Relaxed structures: P21/c SrBiO3(011) on 6H SiC(0001)A

1 cell of SrBiO3(011) on 8 of SiC(0001)A, with [100] along [11-20]; the film is strained by +3.6% and +1.8% in the plane and −2.2% along its normal. The learned potential PET-MAD placed the film on the substrate, for up to three pairs of terminations. DFT then relaxed up to 6 Å on each side of the interface, with the rest of the substrate held and the rest of the film rigid, and the same atoms of each slab alone.

The interface (20 Bi, 72 C, 60 O, 72 Si and 20 Sr atoms), relaxed in r2SCAN+rVV10:
244
Lattice="6.1485 0 0 0 10.6495 0 0 0 60.48" pbc="T T F"
Si 3.073 5.322 6.722
Si 6.148 10.647 6.722
C 6.147 1.665 7.644
C 1.631 4.492 7.648
C 4.514 4.489 7.647
C 3.072 6.99 7.644
C 1.44 9.814 7.647
C 4.705 9.816 7.648
C 3.07 1.772 7.784
C 6.145 7.097 7.784
Si 6.147 3.549 7.993
Si 3.073 8.873 7.993
Si 1.619 0.934 8.341
Si 4.524 0.938 8.34
Si 3.071 3.45 8.342
Si 1.449 6.262 8.34
Si 4.694 6.259 8.341
Si 6.146 8.775 8.342
C 0 3.549 10.046
C 3.074 8.874 10.046
C 1.526 0.88 10.219
C 4.622 0.88 10.219
C 3.074 3.559 10.221
C 1.548 6.205 10.219
C 4.601 6.205 10.219
C 0 8.884 10.221
Si 1.525 2.667 10.787
Si 4.624 2.668 10.787
Si 0 5.311 10.787
Si 3.074 5.323 10.822
Si 1.549 7.992 10.787
Si 4.599 7.992 10.787
Si 0 10.648 10.822
Si 3.074 10.635 10.787
C 0 0 12.689
C 3.074 0 12.689
C 1.537 2.662 12.689
C 4.611 2.662 12.689
C 0 5.325 12.689
C 3.074 5.325 12.689
C 1.537 7.987 12.689
C 4.611 7.987 12.689
Si 1.537 0.887 13.314
Si 4.611 0.887 13.314
Si 0 3.55 13.314
Si 3.074 3.55 13.314
Si 1.537 6.212 13.314
Si 4.611 6.212 13.314
Si 0 8.875 13.314
Si 3.074 8.875 13.314
C 1.537 0.887 15.199
C 4.611 0.887 15.199
C 0 3.55 15.199
C 3.074 3.55 15.199
C 1.537 6.212 15.199
C 4.611 6.212 15.199
C 0 8.875 15.199
C 3.074 8.875 15.199
Si 0 1.775 15.825
Si 3.074 1.775 15.825
Si 1.537 4.437 15.825
Si 4.611 4.437 15.825
Si 0 7.1 15.825
Si 3.074 7.1 15.825
Si 1.537 9.762 15.825
Si 4.611 9.762 15.825
C 0 1.775 17.71
C 3.074 1.775 17.71
C 1.537 4.437 17.71
C 4.611 4.437 17.71
C 0 7.1 17.71
C 3.074 7.1 17.71
C 1.537 9.762 17.71
C 4.611 9.762 17.71
Si 0 0 18.341
Si 3.074 0 18.341
Si 1.537 2.662 18.341
Si 4.611 2.662 18.341
Si 0 5.325 18.341
Si 3.074 5.325 18.341
Si 1.537 7.987 18.341
Si 4.611 7.987 18.341
C 0 0 20.232
C 3.074 0 20.232
C 1.537 2.662 20.232
C 4.611 2.662 20.232
C 0 5.325 20.232
C 3.074 5.325 20.232
C 1.537 7.987 20.232
C 4.611 7.987 20.232
Si 0 1.775 20.856
Si 3.074 1.775 20.856
Si 1.537 4.437 20.856
Si 4.611 4.437 20.856
Si 0 7.1 20.856
Si 3.074 7.1 20.856
Si 1.537 9.762 20.856
Si 4.611 9.762 20.856
C 0 1.775 22.742
C 3.074 1.775 22.742
C 1.537 4.437 22.742
C 4.611 4.437 22.742
C 0 7.1 22.742
C 3.074 7.1 22.742
C 1.537 9.762 22.742
C 4.611 9.762 22.742
Si 1.534 0.887 23.346
Si 4.617 0.875 23.393
Si 3.078 3.55 23.372
Si 6.144 3.552 23.364
Si 1.532 6.217 23.367
Si 4.612 6.219 23.372
Si 0.002 8.877 23.387
Si 3.073 8.87 23.372
C 1.538 0.904 25.195
C 6.137 3.561 25.24
C 1.516 6.217 25.243
C 4.61 6.235 25.249
C 3.066 8.862 25.24
C 4.625 0.849 25.324
C 3.082 3.554 25.283
C 0.011 8.878 25.274
Si 1.505 2.651 25.816
Si 4.652 2.623 25.917
Si 6.138 5.346 25.916
Si 3.057 5.392 25.857
Si 1.538 7.973 25.927
Si 4.608 8.011 25.908
Si 0.074 10.644 25.942
Si 3.025 10.63 25.872
C 1.531 2.731 27.701
C 3.107 5.362 27.732
C 2.643 10.502 27.677
C 4.648 2.714 27.783
Si 3.115 3.584 27.778
C 6.05 5.316 27.772
C 1.543 8.002 27.801
C 4.603 8.032 27.786
C 0.517 10.546 27.797
Si 0.006 3.572 28.406
Si 4.582 6.214 28.465
Si 0.012 8.837 28.469
Si 3.069 8.87 28.485
Si 1.701 1.111 28.562
Bi 1.509 6.159 29.141
O 0.131 3.627 30.009
O 2.075 1.293 30.115
O 4.399 6.043 30.066
O 6.078 8.636 30.062
O 3.066 8.876 30.096
Sr 4.097 3.03 30.776
Sr 1.313 9.921 31.392
O 5.502 1.432 31.815
Bi 4.427 7.803 31.851
Bi 1.087 2.518 32.127
O 3.21 3.947 32.867
O 2.567 8.19 32.994
O 1.942 0.865 33.233
Sr 1.412 5.915 33.277
O 5.63 9.211 33.302
O 5.085 6.299 33.528
Sr 4.358 0.699 33.752
O 0.236 3.567 33.853
Bi 4.488 4.44 34.48
Bi 1.29 9.656 34.552
O 2.592 5.555 35.316
O 3.864 2.377 35.634
Sr 4.437 7.782 35.558
O 0.098 0.526 35.795
O 3.349 10.115 35.857
Sr 1.373 2.764 35.999
O 0.796 7.99 36.031
O 5.825 5.164 36.301
Bi 4.499 0.87 36.993
Bi 1.423 6.195 36.994
O 3.17 7.228 37.687
O 2.054 4.407 37.965
Sr 1.473 9.621 37.991
O 5.653 2.28 38.119
O 2.746 1.215 38.183
Sr 4.557 4.607 38.43
O 5.134 10.023 38.361
O 0.253 6.832 38.672
Bi 1.424 2.694 39.422
Bi 4.496 8.016 39.423
O 2.592 9.203 40.171
Sr 4.437 0.781 40.413
O 3.864 6.025 40.489
O 3.349 3.114 40.712
O 0.098 4.174 40.65
O 0.796 0.989 40.886
Sr 1.373 6.412 40.854
O 5.825 8.813 41.156
Bi 4.499 4.519 41.849
Bi 1.423 9.843 41.849
O 3.17 0.227 42.542
Sr 1.473 2.62 42.846
O 2.054 8.056 42.82
O 2.746 4.863 43.039
O 5.653 5.929 42.974
O 5.134 3.022 43.216
Sr 4.557 8.256 43.285
O 0.253 10.48 43.527
Bi 4.496 1.015 44.279
Bi 1.424 6.342 44.277
O 2.592 2.202 45.026
Sr 4.437 4.429 45.268
O 3.864 9.673 45.344
O 0.098 7.823 45.505
O 3.349 6.762 45.567
O 0.796 4.637 45.741
Sr 1.373 10.061 45.709
O 5.825 1.812 46.011
Bi 1.423 2.842 46.704
Bi 4.499 8.167 46.704
O 3.17 3.875 47.397
O 2.054 1.054 47.675
Sr 1.473 6.268 47.701
O 5.653 9.577 47.829
O 2.746 8.512 47.894
Sr 4.557 1.254 48.141
O 5.134 6.671 48.072
O 0.253 3.479 48.383
Bi 4.549 4.639 49.093
Bi 1.413 10.006 49.054
O 2.754 6.126 49.987
Sr 4.379 8.152 50.14
O 0.05 0.711 50.334
O 3.915 2.833 50.318
O 3.353 10.464 50.254
O 0.722 8.239 50.585
O 6.031 5.166 50.753
Sr 1.357 2.979 50.903
Bi 1.354 6.499 51.529
Bi 4.439 1.111 51.565
Sr 1.312 10.205 52.336
O 2.693 8.053 52.506
O 2.711 1.489 52.552
O 5.72 2.296 52.611
Sr 4.513 4.439 52.615
O 2.109 4.97 52.606
O 5.052 9.871 52.67
O 5.542 6.82 52.893
Bi 4.353 8.254 53.761

The strained slab of P21/c SrBiO3(011) alone (20 Bi, 60 O and 20 Sr atoms), relaxed in r2SCAN+rVV10:
100
Lattice="6.1485 0 0 0 10.6495 0 0 0 38.4" pbc="T T F"
Bi 1.427 6.137 7.309
O 2.494 2.045 7.936
O 3.599 9.106 8.079
Sr 4.363 3.649 8.268
O 0.624 4.58 8.439
O 0.367 7.562 8.385
O 3.161 6.102 8.479
Sr 1.324 10.024 8.478
O 5.749 1.675 8.873
Bi 4.395 7.855 9.416
Bi 1.335 2.587 9.5
O 3.071 3.579 10.315
O 1.939 0.744 10.49
O 5.625 9.299 10.46
Sr 1.361 6.002 10.584
Sr 4.436 0.852 10.841
O 5.024 6.377 10.755
O 2.768 8.191 10.784
O 0.265 3.406 11.129
Bi 4.409 4.351 11.938
Bi 1.373 9.673 11.877
O 2.549 5.543 12.646
Sr 4.393 7.77 12.888
O 3.82 2.364 12.964
O 0.054 0.514 13.126
O 3.305 10.103 13.187
Sr 1.33 2.752 13.33
O 0.752 7.978 13.361
O 5.781 5.152 13.632
Bi 4.455 0.858 14.324
Bi 1.379 6.182 14.324
O 3.126 7.216 15.017
O 2.01 4.395 15.296
Sr 1.429 9.609 15.321
O 5.609 2.268 15.449
O 2.702 1.203 15.514
O 5.09 10.011 15.692
Sr 4.513 4.595 15.761
O 0.21 6.82 16.003
Bi 1.381 2.681 16.753
Bi 4.453 8.004 16.754
O 2.549 9.191 17.502
Sr 4.393 0.769 17.743
O 3.82 6.013 17.819
O 3.305 3.102 18.042
O 0.054 4.162 17.981
O 0.752 0.977 18.216
Sr 1.33 6.4 18.185
O 5.781 8.8 18.487
Bi 4.455 4.506 19.179
Bi 1.379 9.831 19.179
O 3.126 0.215 19.872
Sr 1.429 2.607 20.176
O 2.01 8.043 20.151
O 5.609 5.916 20.304
O 2.702 4.851 20.369
O 5.09 3.01 20.547
Sr 4.513 8.243 20.616
O 0.21 10.468 20.858
Bi 4.453 1.003 21.609
Bi 1.381 6.33 21.608
O 2.549 2.19 22.357
Sr 4.393 4.417 22.599
O 3.82 9.661 22.674
O 0.054 7.811 22.836
O 3.305 6.75 22.898
Sr 1.33 10.048 23.04
O 0.752 4.625 23.071
O 5.781 1.799 23.342
Bi 1.379 2.83 24.035
Bi 4.455 8.155 24.034
O 3.126 3.863 24.728
O 2.01 1.042 25.006
Sr 1.429 6.256 25.032
O 2.702 8.499 25.224
O 5.609 9.565 25.159
O 5.09 6.658 25.402
Sr 4.513 1.242 25.471
O 0.21 3.467 25.713
Bi 4.505 4.627 26.423
Bi 1.37 9.994 26.384
O 2.71 6.114 27.318
Sr 4.335 8.14 27.47
O 3.872 2.82 27.649
O 3.309 10.452 27.585
O 0.006 0.699 27.665
O 0.678 8.227 27.916
O 5.987 5.154 28.083
Sr 1.314 2.967 28.234
Bi 4.395 1.099 28.896
Bi 1.31 6.487 28.86
Sr 1.269 10.193 29.667
O 2.649 8.04 29.836
O 2.667 1.476 29.882
O 5.677 2.284 29.941
Sr 4.469 4.427 29.946
O 2.065 4.957 29.937
O 5.008 9.858 30.001
O 5.499 6.808 30.223
Bi 4.309 8.242 31.092

The interface (20 Bi, 72 C, 60 O, 72 Si and 20 Sr atoms), relaxed in r2SCAN+rVV10:
244
Lattice="6.1485 0 0 0 10.6495 0 0 0 60.48" pbc="T T F"
Si 3.073 3.55 6.722
Si 6.147 8.874 6.722
C 1.63 2.719 7.643
C 4.513 2.717 7.641
C 3.071 5.217 7.638
C 1.438 8.042 7.641
C 4.704 8.043 7.643
C 6.145 10.542 7.638
C 3.07 0 7.779
C 6.144 5.325 7.779
Si 6.145 1.776 7.989
Si 3.071 7.101 7.989
Si 3.071 1.676 8.338
Si 1.448 4.488 8.338
Si 4.694 4.487 8.338
Si 6.146 7.001 8.338
Si 1.619 9.812 8.338
Si 4.522 9.813 8.338
C -0.001 1.775 10.043
C 3.074 7.099 10.043
C 3.073 1.785 10.217
C 1.544 4.433 10.215
C 4.599 4.431 10.216
C 6.147 7.11 10.217
C 1.525 9.756 10.216
C 4.619 9.757 10.215
Si 1.524 0.893 10.779
Si 4.623 0.894 10.779
Si 3.072 3.55 10.811
Si 6.147 3.536 10.779
Si 1.549 6.219 10.779
Si 4.599 6.218 10.779
Si 3.073 8.861 10.779
Si 6.146 8.874 10.811
C 1.537 0.887 12.675
C 4.611 0.887 12.675
C 0 3.55 12.675
C 3.074 3.55 12.675
C 1.537 6.212 12.675
C 4.611 6.212 12.675
C 0 8.875 12.675
C 3.074 8.875 12.675
Si 0 0 13.306
Si 3.074 0 13.306
Si 1.537 2.662 13.306
Si 4.611 2.662 13.306
Si 0 5.325 13.306
Si 3.074 5.325 13.306
Si 1.537 7.987 13.306
Si 4.611 7.987 13.306
C 0 0 15.197
C 3.074 0 15.197
C 1.537 2.662 15.197
C 4.611 2.662 15.197
C 0 5.325 15.197
C 3.074 5.325 15.197
C 1.537 7.987 15.197
C 4.611 7.987 15.197
Si 1.537 0.887 15.821
Si 4.611 0.887 15.821
Si 0 3.55 15.821
Si 3.074 3.55 15.821
Si 1.537 6.212 15.821
Si 4.611 6.212 15.821
Si 0 8.875 15.821
Si 3.074 8.875 15.821
C 1.537 0.887 17.707
C 4.611 0.887 17.707
C 0 3.55 17.707
C 3.074 3.55 17.707
C 1.537 6.212 17.707
C 4.611 6.212 17.707
C 0 8.875 17.707
C 3.074 8.875 17.707
Si 0 1.775 18.333
Si 3.074 1.775 18.333
Si 1.537 4.437 18.333
Si 4.611 4.437 18.333
Si 0 7.1 18.333
Si 3.074 7.1 18.333
Si 1.537 9.762 18.333
Si 4.611 9.762 18.333
C 0 1.775 20.218
C 3.074 1.775 20.218
C 1.537 4.437 20.218
C 4.611 4.437 20.218
C 0 7.1 20.218
C 3.074 7.1 20.218
C 1.537 9.762 20.218
C 4.611 9.762 20.218
Si 0 0 20.849
Si 3.074 0 20.849
Si 1.537 2.662 20.849
Si 4.611 2.662 20.849
Si 0 5.325 20.849
Si 3.074 5.325 20.849
Si 1.537 7.987 20.849
Si 4.611 7.987 20.849
C 0 0 22.74
C 3.074 0 22.74
C 1.537 2.662 22.74
C 4.611 2.662 22.74
C 0 5.325 22.74
C 3.074 5.325 22.74
C 1.537 7.987 22.74
C 4.611 7.987 22.74
Si 3.075 1.775 23.371
Si 6.145 1.77 23.363
Si 1.538 4.437 23.358
Si 4.61 4.441 23.361
Si 3.081 7.097 23.386
Si 6.146 7.106 23.351
Si 1.538 9.76 23.367
Si 4.611 9.762 23.379
C 6.135 1.767 25.245
C 1.532 4.442 25.24
C 0 7.122 25.21
C 3.071 1.781 25.253
C 4.612 4.451 25.254
C 3.094 7.086 25.297
C 1.54 9.749 25.252
C 4.61 9.76 25.266
Si 6.136 3.55 25.832
Si 1.522 0.866 25.855
Si 4.604 0.875 25.921
Si 3.078 3.58 25.889
Si 1.519 6.221 25.859
Si 4.66 6.212 25.925
Si 0.002 8.883 25.908
Si 3.076 8.872 25.915
C 1.569 0.886 27.746
C 6.135 3.51 27.726
C 1.268 6.325 27.687
C 4.511 0.919 27.783
C 3.084 3.544 27.773
C 4.982 6.291 27.805
C 0.014 8.781 27.777
C 3.07 8.868 27.78
Si 1.557 2.658 27.944
Si 4.597 2.666 28.418
Si 3.044 0.018 28.469
Si 0.143 5.176 28.534
Si 1.574 7.985 28.49
Si 4.593 8.018 28.468
Bi 6.112 0.019 29.133
O 4.677 2.668 30.019
O 2.851 0.144 30.069
O 0.52 5.027 30.091
O 1.563 8.015 30.094
O 4.559 8.242 30.052
Sr 2.624 3.576 30.808
Sr 5.961 7.039 31.44
O 4.113 5.002 31.872
Bi 2.945 9.176 31.872
Bi 5.789 3.797 32.171
O 1.795 2.453 32.862
O 1.077 8.849 32.96
O 0.544 5.435 33.227
Sr 6.11 0.437 33.318
O 4.175 7.781 33.422
O 3.626 0.039 33.512
Sr 2.92 5.639 33.823
O 4.958 2.795 33.909
Bi 3.04 1.908 34.492
Bi 5.986 7.334 34.599
O 1.169 0.78 35.355
Sr 3.014 9.203 35.597
O 2.441 3.958 35.673
O 4.823 5.809 35.835
O 1.926 6.87 35.896
Sr 6.099 3.571 36.039
O 5.522 8.995 36.07
O 4.402 1.171 36.341
Bi 0 0.14 37.033
Bi 3.076 5.465 37.033
O 1.747 9.756 37.726
O 0.631 1.928 38.005
Sr 0.05 7.364 38.03
O 4.23 4.055 38.158
O 1.323 5.12 38.223
O 3.711 6.961 38.401
Sr 3.134 1.728 38.47
O 4.979 10.153 38.712
Bi 0.001 3.641 39.461
Bi 3.073 8.968 39.463
O 1.169 7.781 40.211
O 2.441 0.31 40.528
Sr 3.014 5.554 40.452
O 4.823 2.161 40.69
O 1.926 3.221 40.751
O 5.522 5.346 40.925
Sr 6.099 10.572 40.894
O 4.402 8.172 41.196
Bi 3.076 1.817 41.888
Bi 0 7.141 41.888
O 1.747 6.108 42.581
Sr 0.05 3.715 42.885
O 0.631 8.929 42.86
O 4.23 0.406 43.013
O 1.323 1.472 43.078
O 3.711 3.313 43.256
Sr 3.134 8.729 43.325
O 4.979 6.504 43.567
Bi 3.073 5.32 44.318
Bi 0.001 10.643 44.317
O 1.169 4.133 45.066
Sr 3.014 1.906 45.307
O 2.441 7.311 45.384
O 4.823 9.162 45.545
O 1.926 10.222 45.607
Sr 6.099 6.924 45.749
O 5.522 1.698 45.78
O 4.402 4.523 46.051
Bi 0 3.493 46.744
Bi 3.076 8.818 46.743
O 1.747 2.46 47.437
Sr 0.05 0.067 47.741
O 0.631 5.281 47.715
O 4.23 7.407 47.868
O 1.323 8.473 47.933
O 3.711 10.314 48.111
Sr 3.134 5.081 48.18
O 4.979 2.856 48.422
Bi 3.126 1.696 49.132
Bi 6.139 6.979 49.093
O 1.331 0.209 50.027
Sr 2.955 8.832 50.179
O 1.93 6.521 50.294
O 2.492 3.502 50.358
O 4.776 5.624 50.374
O 5.447 8.745 50.625
O 4.607 1.169 50.792
Sr 6.083 3.356 50.943
Bi 3.015 5.224 51.605
Bi 6.079 10.486 51.569
Sr 6.038 6.78 52.376
O 1.27 8.932 52.545
O 0.686 1.365 52.646
O 1.288 4.846 52.591
Sr 3.09 1.896 52.655
O 4.297 4.038 52.65
O 3.629 7.114 52.71
O 4.119 10.165 52.932
Bi 2.93 8.731 53.801

The interface (20 Bi, 72 C, 60 O, 72 Si and 20 Sr atoms), relaxed in r2SCAN+rVV10:
244
Lattice="6.1485 0 0 0 10.6495 0 0 0 60.48" pbc="T T F"
Si 1.537 4.437 6.725
Si 4.611 9.761 6.725
C 4.613 0.781 7.649
C 2.977 3.601 7.647
C 1.539 6.106 7.649
C 6.051 8.926 7.647
C 0.095 3.606 7.652
C 3.169 8.931 7.652
C 1.538 0.886 7.773
C 4.612 6.211 7.773
Si 4.611 2.664 8
Si 1.537 7.988 8
Si 0.088 0.048 8.343
Si 2.987 0.052 8.343
Si 1.537 2.557 8.346
Si 3.163 5.373 8.343
Si 6.061 5.377 8.343
Si 4.611 7.882 8.346
C 4.617 2.662 10.051
C 1.542 7.987 10.051
C 3.083 -0.001 10.22
C 1.539 2.667 10.226
C 0.009 5.324 10.22
C 3.073 5.32 10.223
C 4.613 7.992 10.226
C 6.148 10.645 10.223
Si 1.541 0.885 10.807
Si 4.615 0.898 10.778
Si 3.088 3.541 10.778
Si 6.14 3.546 10.777
Si 1.541 6.223 10.778
Si 4.615 6.21 10.807
Si 0.014 8.866 10.778
Si 3.066 8.871 10.777
C 1.537 0.887 12.677
C 4.611 0.887 12.677
C 0 3.55 12.677
C 3.074 3.55 12.677
C 1.537 6.212 12.677
C 4.611 6.212 12.677
C 0 8.875 12.677
C 3.074 8.875 12.677
Si 0 1.775 13.303
Si 3.074 1.775 13.303
Si 1.537 4.437 13.303
Si 4.611 4.437 13.303
Si 0 7.1 13.303
Si 3.074 7.1 13.303
Si 1.537 9.762 13.303
Si 4.611 9.762 13.303
C 0 1.775 15.188
C 3.074 1.775 15.188
C 1.537 4.437 15.188
C 4.611 4.437 15.188
C 0 7.1 15.188
C 3.074 7.1 15.188
C 1.537 9.762 15.188
C 4.611 9.762 15.188
Si 0 0 15.819
Si 3.074 0 15.819
Si 1.537 2.662 15.819
Si 4.611 2.662 15.819
Si 0 5.325 15.819
Si 3.074 5.325 15.819
Si 1.537 7.987 15.819
Si 4.611 7.987 15.819
C 0 0 17.71
C 3.074 0 17.71
C 1.537 2.662 17.71
C 4.611 2.662 17.71
C 0 5.325 17.71
C 3.074 5.325 17.71
C 1.537 7.987 17.71
C 4.611 7.987 17.71
Si 0 1.775 18.334
Si 3.074 1.775 18.334
Si 1.537 4.437 18.334
Si 4.611 4.437 18.334
Si 0 7.1 18.334
Si 3.074 7.1 18.334
Si 1.537 9.762 18.334
Si 4.611 9.762 18.334
C 0 1.775 20.22
C 3.074 1.775 20.22
C 1.537 4.437 20.22
C 4.611 4.437 20.22
C 0 7.1 20.22
C 3.074 7.1 20.22
C 1.537 9.762 20.22
C 4.611 9.762 20.22
Si 1.537 0.887 20.846
Si 4.611 0.887 20.846
Si 0 3.55 20.846
Si 3.074 3.55 20.846
Si 1.537 6.212 20.846
Si 4.611 6.212 20.846
Si 0 8.875 20.846
Si 3.074 8.875 20.846
C 1.537 0.887 22.731
C 4.611 0.887 22.731
C 0 3.55 22.731
C 3.074 3.55 22.731
C 1.537 6.212 22.731
C 4.611 6.212 22.731
C 0 8.875 22.731
C 3.074 8.875 22.731
Si 0 0.004 23.364
Si 3.075 0 23.376
Si 1.544 2.666 23.382
Si 4.609 2.656 23.35
Si 0.001 5.324 23.355
Si 3.073 5.32 23.358
Si 1.538 7.988 23.368
Si 4.607 7.993 23.359
C 4.611 2.641 25.214
C 6.143 5.321 25.242
C 4.599 7.998 25.247
C 0.003 0.014 25.255
C 3.07 0.003 25.268
C 1.557 2.678 25.3
C 3.075 5.311 25.257
C 1.533 7.982 25.253
Si 4.598 6.215 25.829
Si 1.538 0.892 25.917
Si 4.612 0.879 25.91
Si 6.129 3.543 25.86
Si 3.123 3.551 25.928
Si 1.541 6.182 25.889
Si 3.066 8.887 25.921
Si 6.134 8.898 25.856
C 5.873 3.441 27.688
C 4.599 6.256 27.722
C 0.033 8.878 27.747
C 1.531 0.897 27.782
C 4.623 0.976 27.778
C 3.452 3.473 27.807
C 1.548 6.219 27.772
C 2.976 8.845 27.781
Si 0.021 7.107 27.939
Si 3.061 7.098 28.416
Si 3.057 1.744 28.468
Si 0.031 1.779 28.487
Si 4.755 4.595 28.534
Si 1.509 9.746 28.468
Bi 4.575 9.742 29.133
O 3.142 7.096 30.017
O 3.016 1.519 30.053
O 0.02 1.753 30.093
O 5.134 4.747 30.09
O 1.327 9.618 30.069
Sr 1.083 6.196 30.797
Sr 4.413 2.736 31.43
Bi 1.395 0.6 31.857
O 2.569 4.767 31.858
Bi 4.245 5.975 32.159
O 0.234 7.32 32.844
O 5.673 0.934 32.962
O 5.147 4.338 33.218
Sr 4.551 9.341 33.296
O 2.626 1.987 33.397
O 2.071 9.732 33.5
Sr 1.374 4.129 33.809
O 3.401 6.98 33.888
Bi 1.483 7.864 34.473
Bi 4.438 2.434 34.582
O 5.761 8.991 35.339
Sr 1.457 0.568 35.58
O 0.883 5.812 35.656
O 3.266 3.962 35.818
O 0.368 2.901 35.879
Sr 4.542 6.2 36.022
O 3.964 0.776 36.053
O 2.844 8.6 36.324
Bi 1.518 4.306 37.016
Bi 4.591 9.63 37.016
O 0.19 0.015 37.709
Sr 4.641 2.407 38.013
O 5.222 7.843 37.988
O 2.673 5.716 38.141
O 5.914 4.651 38.206
O 2.154 2.81 38.384
Sr 1.576 8.043 38.453
O 3.422 10.268 38.695
Bi 1.516 0.802 39.446
Bi 4.593 6.129 39.445
O 5.761 1.99 40.194
Sr 1.457 4.217 40.435
O 0.883 9.461 40.511
O 0.368 6.55 40.734
O 3.266 7.61 40.673
O 3.964 4.425 40.908
Sr 4.542 9.848 40.877
O 2.845 1.599 41.179
Bi 4.591 2.629 41.871
Bi 1.518 7.954 41.871
O 0.19 3.663 42.564
O 5.222 0.842 42.843
Sr 4.641 6.056 42.868
O 2.673 9.364 42.996
O 5.914 8.299 43.061
O 2.154 6.458 43.239
Sr 1.576 1.042 43.308
O 3.422 3.267 43.55
Bi 1.516 4.451 44.301
Bi 4.593 9.778 44.3
O 5.761 5.638 45.049
Sr 1.457 7.865 45.291
O 0.883 2.46 45.367
O 3.266 0.609 45.528
O 0.369 10.198 45.59
Sr 4.542 2.847 45.732
O 3.964 8.073 45.763
O 2.845 5.247 46.034
Bi 1.518 0.953 46.726
Bi 4.591 6.278 46.727
O 0.19 7.311 47.42
O 5.222 4.49 47.698
Sr 4.641 9.704 47.724
O 5.914 1.298 47.916
O 2.673 2.363 47.851
O 2.154 10.107 48.094
Sr 1.576 4.69 48.163
O 3.422 6.915 48.405
Bi 4.582 2.792 49.076
Bi 1.569 8.075 49.115
O 5.922 9.562 50.01
Sr 1.398 0.939 50.162
O 0.373 3.25 50.277
O 0.935 6.269 50.341
O 3.218 4.147 50.357
O 3.89 1.026 50.608
O 3.05 8.602 50.776
Sr 4.526 6.415 50.926
Bi 1.458 4.547 51.588
Bi 4.522 9.935 51.552
Sr 4.481 2.991 52.359
O 5.861 0.839 52.528
O 5.879 4.925 52.574
O 2.74 5.732 52.633
Sr 1.532 7.875 52.638
O 5.277 8.406 52.629
O 2.071 2.657 52.693
O 2.562 10.256 52.915
Bi 1.373 1.04 53.784
